Relaxed structures from a DFT study of the C vacancy at the C core of the basal 90° Shockley partial in SiC (P63mc)

They can include metastable forms and reference structures, such as a clean host or a free molecule. Learned potentials proposed many of the starting structures, and made any amorphous part.

The defect in the dipole's cell (C447Si448, charge -2), relaxed in r2SCAN:
895
Lattice="19.5527 -20.1928 -1.5565 17.7566 20.1928 1.5522 0 0 12.3107" pbc="T T T"
C 8.875 -5.506 -0.068
C 10.594 -2.985 -0.051
C 17.586 -17.965 -0.008
Si 19.383 -17.346 -0.001
C 19.461 -15.451 -0.002
Si 15.944 -14.794 -0.007
Si 21.254 -14.83 -0.001
C 15.971 -12.903 -0.009
C 21.287 -12.924 -0.005
Si 14.207 -12.27 -0.011
Si 19.516 -12.29 -0.007
Si 24.857 -12.314 -0.011
C 14.202 -10.397 -0.016
C 19.52 -10.396 -0.01
C 24.865 -10.398 -0.008
Si 12.425 -9.78 -0.018
Si 17.741 -9.762 -0.012
Si 23.084 -9.758 -0.009
Si 28.433 -9.761 -0.011
C 12.403 -7.907 -0.027
C 17.716 -7.87 -0.016
C 23.073 -7.845 -0.009
C 28.441 -7.829 -0.006
Si 8.878 -7.347 -0.038
Si 14.158 -7.265 -0.022
Si 19.484 -7.24 -0.013
Si 24.856 -7.2 -0.007
Si 30.234 -7.205 -0.014
C 14.111 -5.389 -0.026
C 19.43 -5.35 -0.014
C 24.826 -5.286 -0.004
C 30.259 -5.286 -0.019
Si 5.406 -4.825 -0.02
Si 10.612 -4.833 -0.045
Si 15.854 -4.736 -0.02
Si 21.194 -4.707 -0.013
Si 32.081 -4.688 -0.009
Si 26.616 -4.619 0.032
C 5.485 -2.95 -0.013
C 15.748 -2.848 -0.018
C 21.08 -2.812 -0.017
C 32.163 -2.782 -0.013
Si 3.8 -2.244 0.016
Si 13.946 -2.232 -0.026
Si 19.255 -2.197 -0.015
Si 24.638 -2.118 0.01
Si 30.376 -2.107 -0.027
C 13.734 -0.351 -0.008
C 19.052 -0.312 -0.013
C 36.018 -0.304 0
C 26.562 -2.684 0.091
C 4.076 -0.356 0.085
Si 5.998 0.218 0.131
Si 27.171 0.536 0.37
Si 9.275 0.3 1.228
C 8.038 -3.055 1.379
Si 25.079 0.531 1.401
C 20.24 -17.982 1.543
C 22.128 -15.47 1.542
C 16.811 -15.432 1.532
Si 23.932 -14.86 1.537
Si 18.593 -14.81 1.535
C 13.327 -12.881 1.528
C 18.626 -12.913 1.532
C 23.958 -12.941 1.532
Si 16.859 -12.279 1.529
Si 22.184 -12.301 1.534
C 11.548 -10.409 1.522
C 16.858 -10.395 1.525
C 22.191 -10.396 1.531
C 27.54 -10.405 1.529
Si 9.77 -9.805 1.52
Si 15.08 -9.768 1.522
Si 20.408 -9.763 1.529
Si 25.76 -9.756 1.531
C 9.759 -7.944 1.507
C 15.055 -7.885 1.516
C 20.388 -7.862 1.527
C 25.76 -7.831 1.532
Si 11.515 -7.304 1.513
Si 16.815 -7.25 1.521
Si 22.164 -7.227 1.529
Si 27.547 -7.189 1.537
C 6.243 -5.477 1.519
C 11.486 -5.441 1.505
C 16.761 -5.366 1.519
C 22.114 -5.331 1.528
C 27.555 -5.267 1.548
Si 8.013 -4.885 1.458
Si 13.216 -4.764 1.51
Si 18.514 -4.723 1.523
Si 23.888 -4.677 1.532
Si 29.383 -4.655 1.535
C 2.886 -2.877 1.548
C 13.13 -2.877 1.515
C 18.4 -2.831 1.522
C 23.772 -2.783 1.533
C 29.454 -2.758 1.535
Si 6.356 -2.372 1.539
Si 11.341 -2.273 1.486
Si 16.588 -2.211 1.522
Si 21.932 -2.176 1.527
Si 33.12 -2.172 1.531
C 11.076 -0.393 1.523
C 16.375 -0.326 1.536
C 21.691 -0.294 1.524
C 33.364 -0.28 1.504
Si 14.536 0.288 1.545
Si 19.889 0.327 1.53
Si 35.17 0.336 1.529
Si 29.93 0.395 1.526
C 8.965 2.189 1.524
C 14.384 2.185 1.54
C 19.726 2.219 1.534
C 24.914 2.383 1.549
Si 10.749 2.782 1.536
Si 16.15 2.821 1.537
Si 21.469 2.862 1.535
Si 31.863 2.895 1.547
C 10.699 4.686 1.539
C 16.071 4.715 1.539
C 21.398 4.745 1.542
C 31.925 4.781 1.546
Si 7.067 5.309 1.525
Si 12.474 5.326 1.538
Si 17.838 5.354 1.539
Si 23.148 5.399 1.549
Si 28.429 5.458 1.548
C 7.081 7.236 1.537
C 12.45 7.239 1.542
C 17.8 7.249 1.542
C 23.119 7.276 1.546
C 28.428 7.321 1.542
Si 10.657 7.858 1.542
Si 16.014 7.871 1.542
Si 21.342 7.882 1.543
Si 26.652 7.914 1.547
C 10.659 9.779 1.546
C 16.007 9.766 1.545
C 21.326 9.757 1.542
C 26.643 9.771 1.536
Si 14.23 10.405 1.546
Si 19.557 10.392 1.544
Si 24.866 10.379 1.539
C 24.862 12.24 1.535
C 14.25 12.312 1.549
C 19.567 12.28 1.547
Si 16.04 12.93 1.549
Si 21.344 12.892 1.543
C 21.382 14.768 1.546
Si 27.661 -2.093 1.608
C 1.351 -0.32 1.56
Si 3.171 0.294 1.575
C 3.366 2.188 1.565
C 30.087 2.289 1.56
Si 5.206 2.783 1.56
Si 26.665 2.989 1.601
C 5.259 4.693 1.551
C 26.668 4.843 1.573
C 16.094 14.824 1.553
Si 17.893 15.449 1.553
C 18.005 17.344 1.561
Si 16.261 17.994 1.557
C 28.158 -0.239 1.738
C 6.72 -0.539 1.795
C 8.234 -0.519 2.507
Si 8.784 -2.346 2.899
C 12.409 -7.917 3.048
Si 8.878 -7.339 3.043
C 8.87 -5.487 3.018
C 14.118 -5.397 3.046
Si 10.601 -4.815 3.033
C 10.555 -2.925 3.031
Si 24.679 -2.122 3.042
C 24.41 -0.239 2.997
C 30.823 -0.248 3.017
Si 22.552 0.357 3.043
Si 7.949 2.755 3.024
C 17.582 -17.964 3.074
Si 19.38 -17.346 3.081
C 19.46 -15.45 3.077
Si 15.955 -14.78 3.071
Si 21.253 -14.83 3.08
C 15.978 -12.895 3.069
C 21.286 -12.924 3.074
Si 14.209 -12.272 3.068
Si 19.515 -12.29 3.072
Si 24.858 -12.316 3.071
C 14.204 -10.399 3.063
C 19.519 -10.396 3.068
C 24.866 -10.399 3.07
Si 12.428 -9.785 3.058
Si 17.74 -9.764 3.065
Si 23.084 -9.759 3.07
Si 28.432 -9.761 3.071
C 17.714 -7.871 3.061
C 23.074 -7.846 3.068
C 28.441 -7.829 3.078
Si 14.162 -7.271 3.052
Si 19.483 -7.241 3.064
Si 24.856 -7.202 3.07
Si 30.234 -7.205 3.079
C 19.427 -5.351 3.063
C 24.829 -5.29 3.069
C 30.261 -5.287 3.086
Si 5.403 -4.827 3.068
Si 15.857 -4.738 3.056
Si 21.192 -4.709 3.065
Si 32.088 -4.695 3.077
Si 26.619 -4.622 3.076
C 5.479 -2.955 3.085
C 15.753 -2.847 3.059
C 21.073 -2.817 3.064
C 32.183 -2.8 3.082
C 26.57 -2.688 3.078
Si 3.78 -2.254 3.092
Si 13.951 -2.238 3.056
Si 19.251 -2.199 3.062
Si 30.414 -2.111 3.072
C 3.965 -0.355 3.13
C 13.679 -0.358 3.102
C 19.04 -0.315 3.059
C 36.004 -0.302 3.081
Si 11.786 0.225 3.127
Si 0.513 0.318 3.102
Si 17.234 0.312 3.064
Si 32.569 0.361 3.056
C 6.075 2.133 3.096
C 11.666 2.131 3.084
C 17.072 2.206 3.071
C 22.357 2.243 3.076
C 32.716 2.256 3.08
C 27.53 2.376 3.148
Si 2.503 2.822 3.107
Si 13.45 2.784 3.081
Si 18.824 2.841 3.071
Si 24.072 2.926 3.098
Si 34.494 2.87 3.083
Si 29.281 2.999 3.094
C 7.951 4.673 3.059
C 13.381 4.688 3.078
C 18.743 4.728 3.077
C 24.033 4.796 3.099
C 29.303 4.851 3.083
Si 9.761 5.289 3.074
Si 15.157 5.336 3.079
Si 20.501 5.37 3.08
Si 25.784 5.442 3.106
Si 31.074 5.438 3.084
C 9.761 7.22 3.081
C 15.125 7.242 3.081
C 20.464 7.257 3.081
C 25.771 7.306 3.089
Si 7.979 7.864 3.081
Si 13.335 7.864 3.083
Si 18.683 7.876 3.081
Si 23.994 7.899 3.084
Si 29.311 7.922 3.081
C 13.333 9.773 3.086
C 18.671 9.762 3.082
C 23.982 9.762 3.079
Si 11.553 10.422 3.085
Si 16.898 10.399 3.084
Si 22.209 10.384 3.081
C 11.568 12.347 3.088
C 16.916 12.297 3.087
C 22.21 12.258 3.081
Si 18.698 12.916 3.086
Si 23.985 12.859 3.073
Si 13.366 12.953 3.087
C 18.75 14.804 3.091
C 13.41 14.854 3.088
Si 20.539 15.423 3.088
Si 15.222 15.468 3.09
C 15.328 17.366 3.093
Si 18.916 17.977 3.1
Si 5.763 0.233 3.172
Si 27.879 0.564 3.444
Si 8.322 0.213 4.307
C 8.051 -3.008 4.496
Si 29.973 0.541 4.475
C 8.793 2.09 4.536
C 20.242 -17.982 4.622
C 22.129 -15.471 4.621
C 16.809 -15.434 4.611
Si 23.935 -14.863 4.62
Si 18.591 -14.812 4.615
C 13.325 -12.888 4.607
C 18.625 -12.913 4.611
C 23.958 -12.945 4.611
Si 16.859 -12.279 4.609
Si 22.185 -12.302 4.612
C 11.55 -10.41 4.599
C 16.858 -10.395 4.605
C 22.191 -10.397 4.609
C 27.539 -10.41 4.609
Si 9.772 -9.81 4.595
Si 15.081 -9.768 4.601
Si 20.409 -9.763 4.607
Si 25.761 -9.758 4.61
C 9.763 -7.953 4.578
C 15.055 -7.885 4.595
C 20.389 -7.86 4.604
C 25.759 -7.831 4.61
Si 11.519 -7.312 4.58
Si 16.815 -7.251 4.599
Si 22.166 -7.225 4.606
Si 27.543 -7.18 4.616
C 6.252 -5.476 4.597
C 11.495 -5.451 4.567
C 16.762 -5.367 4.597
C 22.121 -5.326 4.605
C 27.532 -5.243 4.627
Si 8.015 -4.865 4.555
Si 13.233 -4.787 4.588
Si 18.515 -4.724 4.601
Si 23.899 -4.671 4.605
Si 29.338 -4.604 4.611
C 2.879 -2.873 4.629
C 13.168 -2.911 4.591
C 18.402 -2.832 4.601
C 23.806 -2.768 4.596
C 29.336 -2.629 4.607
Si 11.395 -2.352 4.599
Si 6.369 -2.309 4.617
Si 16.596 -2.213 4.598
Si 21.943 -2.175 4.596
Si 33.131 -2.173 4.613
C 16.399 -0.328 4.601
C 21.692 -0.295 4.572
C 33.366 -0.281 4.612
Si 14.58 0.29 4.607
Si 19.888 0.326 4.589
Si 35.169 0.336 4.625
Si 25.119 0.385 4.597
C 14.402 2.185 4.608
C 19.722 2.218 4.608
C 24.961 2.282 4.63
C 30.145 2.391 4.623
Si 10.681 2.683 4.602
Si 16.16 2.824 4.61
Si 21.463 2.862 4.612
Si 31.897 2.938 4.621
C 10.658 4.627 4.614
C 5.262 4.685 4.636
C 16.076 4.716 4.615
C 21.396 4.746 4.618
C 26.666 4.83 4.648
C 31.944 4.81 4.621
Si 7.068 5.301 4.616
Si 12.453 5.297 4.615
Si 17.841 5.355 4.616
Si 23.142 5.412 4.625
Si 28.429 5.448 4.631
C 7.081 7.23 4.621
C 12.438 7.222 4.619
C 17.801 7.25 4.619
C 23.115 7.284 4.623
C 28.428 7.314 4.622
Si 10.654 7.857 4.62
Si 16.015 7.871 4.619
Si 21.339 7.886 4.621
Si 26.652 7.912 4.624
C 10.659 9.778 4.624
C 16.007 9.766 4.622
C 21.325 9.76 4.62
C 26.643 9.769 4.613
Si 14.23 10.407 4.623
Si 19.556 10.393 4.622
Si 24.867 10.38 4.616
C 24.863 12.244 4.611
C 14.25 12.314 4.626
C 19.567 12.281 4.624
Si 16.039 12.931 4.626
Si 21.344 12.892 4.622
C 16.093 14.825 4.629
C 21.38 14.768 4.626
Si 17.891 15.45 4.63
C 18.001 17.347 4.638
Si 16.256 17.995 4.635
Si 27.379 -2.065 4.673
C 6.579 -0.412 4.713
C 1.357 -0.32 4.653
Si 3.182 0.29 4.686
C 3.374 2.183 4.654
Si 5.216 2.772 4.655
Si 26.671 2.971 4.675
C 11.025 -0.521 4.781
C 26.895 -0.233 4.797
C 9.503 -0.546 5.476
Si 8.958 -2.367 5.983
C 17.586 -17.965 6.149
Si 15.944 -14.794 6.149
C 15.972 -12.903 6.146
Si 14.207 -12.271 6.144
Si 19.516 -12.29 6.149
Si 24.862 -12.323 6.149
C 14.203 -10.398 6.14
C 19.52 -10.396 6.145
C 24.868 -10.404 6.148
Si 12.426 -9.784 6.137
Si 17.74 -9.763 6.143
Si 23.086 -9.761 6.147
Si 28.434 -9.762 6.146
C 12.406 -7.912 6.129
C 17.715 -7.87 6.14
C 23.074 -7.847 6.146
Si 8.88 -7.357 6.114
Si 14.162 -7.273 6.135
Si 19.484 -7.24 6.142
Si 24.856 -7.201 6.149
Si 30.234 -7.205 6.142
C 8.885 -5.518 6.083
C 14.12 -5.4 6.133
C 19.43 -5.35 6.14
C 30.259 -5.286 6.137
Si 10.63 -4.875 6.125
Si 5.402 -4.827 6.134
Si 15.862 -4.742 6.137
Si 21.194 -4.707 6.142
Si 32.081 -4.688 6.147
C 5.47 -2.954 6.131
C 10.643 -3.046 6.125
C 15.765 -2.853 6.139
C 21.081 -2.812 6.138
C 32.163 -2.782 6.143
Si 13.974 -2.245 6.137
Si 19.257 -2.198 6.139
Si 30.376 -2.107 6.129
C 19.057 -0.313 6.138
C 24.232 -0.263 6.1
C 30.645 -0.215 6.082
Si 17.24 0.312 6.144
Si 22.487 0.348 6.123
Si 32.503 0.372 6.129
C 11.698 2.13 6.13
C 17.072 2.205 6.15
C 22.347 2.243 6.147
Si 7.968 2.711 6.13
Si 13.466 2.796 6.141
C 7.964 4.644 6.147
Si 19.383 -17.346 6.159
C 19.461 -15.451 6.155
Si 21.254 -14.831 6.158
C 21.286 -12.925 6.152
C 28.441 -7.83 6.15
C 24.826 -5.287 6.151
Si 26.616 -4.619 6.187
C 26.562 -2.684 6.246
Si 3.786 -2.247 6.173
Si 24.638 -2.118 6.165
C 4.048 -0.357 6.24
C 13.788 -0.359 6.151
C 36.019 -0.304 6.161
Si 11.984 0.232 6.182
Si 0.516 0.318 6.186
C 6.109 2.126 6.208
C 32.703 2.258 6.159
C 27.518 2.352 6.227
Si 2.506 2.822 6.191
Si 18.825 2.839 6.15
Si 24.066 2.93 6.152
Si 29.272 2.947 6.177
Si 34.49 2.868 6.165
C 13.387 4.694 6.152
C 18.744 4.727 6.155
C 24.03 4.798 6.157
C 29.296 4.819 6.169
Si 9.764 5.28 6.154
Si 15.161 5.34 6.153
Si 20.502 5.369 6.157
Si 25.784 5.44 6.18
Si 31.067 5.427 6.161
C 9.762 7.214 6.157
C 15.127 7.243 6.157
C 20.464 7.257 6.159
C 25.77 7.304 6.165
Si 7.98 7.857 6.162
Si 13.335 7.861 6.157
Si 18.684 7.876 6.159
Si 23.994 7.898 6.161
Si 29.312 7.923 6.158
C 13.335 9.769 6.16
C 18.671 9.762 6.16
C 23.982 9.761 6.156
Si 11.556 10.416 6.163
Si 16.898 10.399 6.161
Si 22.21 10.385 6.158
C 11.574 12.335 6.166
C 16.915 12.297 6.164
C 22.213 12.26 6.159
Si 18.698 12.916 6.164
Si 23.99 12.859 6.152
Si 13.369 12.95 6.167
C 13.416 14.85 6.17
C 18.747 14.805 6.168
Si 20.536 15.425 6.168
Si 15.226 15.467 6.17
C 15.335 17.365 6.175
Si 18.912 17.977 6.183
Si 5.929 0.216 6.308
Si 27.171 0.536 6.525
Si 9.408 0.179 7.35
C 8.041 -3.081 7.497
Si 8.014 -4.899 7.604
Si 25.078 0.531 7.556
C 8.997 2.085 7.584
C 20.243 -17.982 7.701
C 22.129 -15.472 7.699
C 16.81 -15.431 7.688
Si 23.937 -14.867 7.696
Si 18.591 -14.81 7.69
C 13.328 -12.881 7.684
C 18.625 -12.912 7.687
C 23.958 -12.947 7.689
Si 16.858 -12.279 7.684
Si 22.185 -12.303 7.689
C 11.55 -10.411 7.679
C 16.858 -10.395 7.681
C 22.192 -10.398 7.686
C 27.541 -10.409 7.684
Si 9.771 -9.81 7.675
Si 15.081 -9.769 7.68
Si 20.409 -9.764 7.684
Si 25.762 -9.759 7.686
C 9.762 -7.952 7.66
C 15.056 -7.887 7.675
C 20.388 -7.862 7.682
C 25.761 -7.833 7.687
Si 11.52 -7.314 7.674
Si 16.816 -7.251 7.678
Si 22.164 -7.228 7.684
Si 27.548 -7.189 7.693
C 6.24 -5.483 7.67
C 11.498 -5.457 7.672
C 16.763 -5.367 7.678
C 22.114 -5.332 7.683
C 27.555 -5.267 7.703
Si 13.227 -4.774 7.671
Si 18.517 -4.724 7.679
Si 23.887 -4.678 7.687
Si 29.383 -4.655 7.69
C 2.888 -2.878 7.708
C 13.159 -2.889 7.675
C 18.406 -2.832 7.679
C 23.772 -2.783 7.688
C 29.454 -2.758 7.69
Si 6.361 -2.386 7.67
Si 11.38 -2.294 7.66
Si 16.599 -2.212 7.681
Si 21.932 -2.177 7.683
Si 33.12 -2.172 7.687
C 11.179 -0.412 7.701
C 1.365 -0.321 7.727
C 16.404 -0.327 7.688
C 21.69 -0.295 7.679
C 33.364 -0.28 7.661
Si 14.584 0.292 7.703
Si 19.888 0.326 7.685
Si 35.17 0.336 7.688
Si 29.929 0.395 7.681
C 3.378 2.183 7.732
C 14.393 2.188 7.687
C 19.726 2.219 7.69
C 30.087 2.289 7.715
C 24.913 2.383 7.704
Si 5.223 2.766 7.739
Si 10.762 2.756 7.669
Si 16.155 2.824 7.689
Si 21.468 2.861 7.69
Si 31.863 2.895 7.702
C 5.265 4.679 7.716
C 10.697 4.667 7.688
C 16.074 4.717 7.692
C 21.398 4.745 7.697
C 26.668 4.844 7.728
C 31.924 4.781 7.701
Si 7.08 5.272 7.702
Si 12.473 5.318 7.694
Si 17.84 5.355 7.694
Si 23.148 5.399 7.704
Si 28.429 5.458 7.704
C 7.086 7.215 7.7
C 12.448 7.233 7.697
C 17.801 7.25 7.697
C 23.119 7.276 7.701
C 28.428 7.321 7.697
Si 10.656 7.852 7.699
Si 16.015 7.871 7.697
Si 21.342 7.882 7.698
Si 26.651 7.913 7.702
C 10.659 9.776 7.701
C 16.007 9.766 7.699
C 21.327 9.757 7.697
C 26.643 9.769 7.69
Si 14.23 10.404 7.701
Si 19.556 10.392 7.699
Si 24.866 10.377 7.694
C 24.862 12.239 7.689
C 14.25 12.311 7.704
C 19.567 12.28 7.701
Si 16.04 12.93 7.704
Si 21.343 12.891 7.699
C 16.093 14.824 7.708
C 21.379 14.767 7.701
Si 17.892 15.449 7.71
C 18.003 17.344 7.72
Si 16.26 17.994 7.715
Si 27.66 -2.093 7.763
Si 3.197 0.288 7.761
Si 26.665 2.989 7.757
C 6.752 -0.559 7.881
C 28.157 -0.239 7.893
C 8.257 -0.602 8.452
Si 8.77 -2.317 9.023
C 17.581 -17.964 9.228
Si 19.379 -17.344 9.234
C 19.458 -15.449 9.231
Si 15.954 -14.78 9.227
Si 21.252 -14.829 9.233
C 15.978 -12.895 9.225
C 21.285 -12.924 9.228
Si 14.209 -12.272 9.224
Si 19.515 -12.29 9.227
Si 24.863 -12.322 9.222
C 14.204 -10.4 9.22
C 19.519 -10.396 9.224
C 24.868 -10.403 9.225
Si 12.428 -9.786 9.217
Si 17.74 -9.764 9.221
Si 23.086 -9.761 9.225
Si 28.434 -9.761 9.225
C 12.41 -7.918 9.21
C 17.715 -7.871 9.218
C 23.074 -7.847 9.223
C 28.441 -7.829 9.232
Si 8.879 -7.347 9.194
Si 14.162 -7.269 9.213
Si 19.483 -7.241 9.22
Si 24.857 -7.202 9.225
Si 30.234 -7.205 9.234
C 8.872 -5.504 9.162
C 14.118 -5.394 9.21
C 19.428 -5.352 9.22
C 24.829 -5.29 9.224
C 30.261 -5.287 9.242
Si 5.408 -4.828 9.223
Si 10.594 -4.808 9.188
Si 15.859 -4.737 9.216
Si 21.192 -4.709 9.221
Si 32.088 -4.696 9.233
Si 26.619 -4.622 9.231
C 5.492 -2.958 9.232
C 10.543 -2.924 9.173
C 15.76 -2.848 9.218
C 21.074 -2.817 9.22
C 32.182 -2.8 9.238
C 26.57 -2.688 9.234
Si 3.802 -2.249 9.249
Si 13.962 -2.229 9.219
Si 19.253 -2.199 9.221
Si 24.679 -2.122 9.197
Si 30.414 -2.111 9.228
C 13.737 -0.348 9.241
C 19.043 -0.315 9.218
C 36.008 -0.302 9.238
C 24.409 -0.239 9.153
C 30.822 -0.248 9.172
Si 17.239 0.312 9.226
Si 22.551 0.357 9.199
Si 32.568 0.362 9.211
C 11.686 2.149 9.225
C 17.071 2.207 9.227
C 22.356 2.243 9.232
C 32.715 2.256 9.236
Si 8.018 2.582 9.205
Si 13.458 2.794 9.231
Si 18.823 2.841 9.227
Si 34.493 2.871 9.238
Si 29.281 2.999 9.249
C 7.984 4.588 9.219
C 13.389 4.695 9.232
C 18.744 4.729 9.232
C 29.303 4.85 9.239
Si 9.767 5.266 9.231
Si 15.161 5.34 9.234
Si 20.501 5.37 9.235
Si 31.074 5.438 9.239
C 9.763 7.208 9.235
C 15.128 7.245 9.236
C 20.464 7.257 9.236
C 25.771 7.306 9.245
Si 7.984 7.855 9.236
Si 13.336 7.864 9.237
Si 18.684 7.876 9.236
Si 23.994 7.898 9.24
Si 29.312 7.921 9.237
C 13.334 9.772 9.24
C 18.671 9.762 9.237
C 23.981 9.76 9.233
Si 11.554 10.421 9.24
Si 16.898 10.399 9.239
Si 22.208 10.382 9.236
C 11.568 12.347 9.243
C 16.916 12.297 9.242
C 22.209 12.255 9.236
Si 18.699 12.916 9.242
Si 23.983 12.855 9.229
Si 13.366 12.953 9.242
C 18.75 14.804 9.246
C 13.41 14.853 9.244
Si 20.54 15.423 9.246
Si 15.223 15.468 9.247
C 4.044 -0.36 9.299
Si 11.867 0.248 9.273
Si 0.521 0.317 9.262
C 6.125 2.097 9.26
C 27.53 2.376 9.303
Si 2.511 2.819 9.267
Si 24.072 2.926 9.254
C 24.033 4.796 9.254
Si 25.784 5.442 9.262
C 15.328 17.366 9.25
Si 18.919 17.977 9.261
Si 5.929 0.199 9.364
Si 27.878 0.564 9.599
C 8.039 -3.064 10.609
Si 29.973 0.541 10.63
C 9.76 -7.949 10.737
Si 11.514 -7.302 10.738
C 11.485 -5.439 10.724
Si 8.009 -4.885 10.692
Si 13.216 -4.763 10.742
C 13.132 -2.882 10.74
Si 11.339 -2.267 10.728
C 21.691 -0.295 10.729
Si 19.887 0.326 10.748
C 20.241 -17.981 10.772
C 22.128 -15.469 10.77
C 16.808 -15.433 10.766
Si 23.935 -14.862 10.764
Si 18.591 -14.811 10.77
C 13.324 -12.888 10.763
C 18.624 -12.913 10.766
C 23.959 -12.944 10.761
Si 16.858 -12.278 10.764
Si 22.185 -12.301 10.765
C 11.549 -10.41 10.756
C 16.857 -10.395 10.761
C 22.191 -10.397 10.764
C 27.539 -10.408 10.76
Si 9.771 -9.807 10.752
Si 15.08 -9.766 10.757
Si 20.409 -9.762 10.762
Si 25.761 -9.757 10.763
C 15.055 -7.884 10.753
C 20.39 -7.86 10.76
C 25.759 -7.83 10.765
Si 16.815 -7.249 10.756
Si 22.167 -7.225 10.761
Si 27.543 -7.179 10.771
C 6.244 -5.487 10.753
C 16.761 -5.366 10.755
C 22.121 -5.326 10.76
C 27.532 -5.243 10.782
Si 18.515 -4.723 10.758
Si 23.899 -4.67 10.761
Si 29.338 -4.604 10.766
C 2.891 -2.874 10.784
C 18.401 -2.832 10.759
C 23.806 -2.767 10.752
C 29.336 -2.629 10.762
Si 6.395 -2.309 10.772
Si 16.594 -2.211 10.759
Si 21.943 -2.174 10.753
Si 33.131 -2.173 10.768
Si 27.379 -2.065 10.829
C 11.033 -0.419 10.791
C 1.377 -0.321 10.805
C 16.399 -0.326 10.765
C 33.365 -0.281 10.766
Si 3.221 0.285 10.834
Si 14.576 0.293 10.771
Si 35.168 0.337 10.779
Si 25.119 0.385 10.752
C 8.906 2.014 10.769
C 3.391 2.181 10.807
C 14.397 2.19 10.769
C 19.721 2.219 10.765
C 24.961 2.282 10.785
C 30.145 2.391 10.778
Si 10.707 2.696 10.767
Si 5.245 2.753 10.805
Si 16.157 2.825 10.768
Si 21.462 2.862 10.768
Si 31.896 2.938 10.776
Si 26.671 2.971 10.83
C 10.677 4.639 10.771
C 5.273 4.673 10.787
C 16.076 4.718 10.771
C 21.395 4.747 10.773
C 26.666 4.83 10.804
C 31.944 4.81 10.777
Si 7.086 5.271 10.757
Si 12.46 5.304 10.771
Si 17.841 5.355 10.772
Si 23.141 5.412 10.781
Si 28.429 5.447 10.787
C 7.087 7.215 10.768
C 12.444 7.227 10.774
C 17.802 7.251 10.775
C 23.115 7.284 10.778
C 28.428 7.314 10.778
Si 10.656 7.855 10.773
Si 16.016 7.872 10.775
Si 21.339 7.885 10.776
Si 26.652 7.912 10.781
C 10.659 9.777 10.777
C 16.008 9.767 10.777
C 21.325 9.758 10.775
C 26.643 9.768 10.769
Si 14.23 10.407 10.778
Si 19.556 10.393 10.777
Si 24.867 10.378 10.771
C 24.862 12.24 10.766
C 14.25 12.315 10.781
C 19.566 12.28 10.779
Si 16.04 12.931 10.781
Si 21.344 12.891 10.777
C 16.094 14.825 10.784
C 21.382 14.767 10.78
Si 17.893 15.45 10.786
C 18.004 17.346 10.795
Si 16.258 17.995 10.791
C 6.747 -0.451 10.917
C 26.894 -0.234 10.953
Si 8.865 -0.02 11.21
Si 8.862 -2.35 12.105
C 30.645 -0.215 12.237
C 24.233 -0.263 12.255
Si 0.516 0.319 12.329
Si 11.887 0.252 12.29
Si 17.231 0.312 12.306
Si 22.487 0.348 12.279
Si 32.502 0.372 12.284
C 11.692 2.155 12.307
C 17.069 2.206 12.308
C 22.347 2.243 12.302
C 32.703 2.258 12.314
Si 8 2.716 12.29
Si 2.506 2.824 12.333
Si 13.46 2.799 12.306
Si 18.822 2.839 12.307
Si 24.067 2.93 12.307
Si 29.272 2.947 12.332
Si 34.489 2.868 12.319
C 7.972 4.653 12.303
C 13.39 4.699 12.31
C 18.743 4.727 12.311
C 24.03 4.798 12.313
C 29.296 4.819 12.325
Si 9.771 5.288 12.305
Si 15.162 5.341 12.309
Si 20.501 5.369 12.313
Si 25.784 5.44 12.335
Si 31.067 5.427 12.317
C 9.764 7.221 12.313
C 15.128 7.245 12.313
C 20.464 7.256 12.315
C 25.771 7.304 12.321
Si 7.982 7.859 12.309
Si 13.338 7.865 12.312
Si 18.684 7.875 12.314
Si 23.994 7.898 12.317
Si 29.312 7.923 12.314
C 13.336 9.772 12.315
C 18.671 9.761 12.316
C 23.982 9.761 12.312
Si 11.556 10.417 12.317
Si 16.898 10.399 12.317
Si 22.208 10.382 12.314
C 11.574 12.336 12.321
C 16.916 12.297 12.32
C 22.21 12.256 12.314
Si 18.699 12.916 12.319
Si 23.985 12.854 12.308
Si 13.369 12.95 12.322
C 13.416 14.85 12.326
C 18.75 14.804 12.323
Si 20.54 15.426 12.322
Si 15.226 15.467 12.325
C 15.335 17.365 12.33
Si 18.922 17.978 12.337
C 6.133 2.129 12.366
C 27.518 2.352 12.382
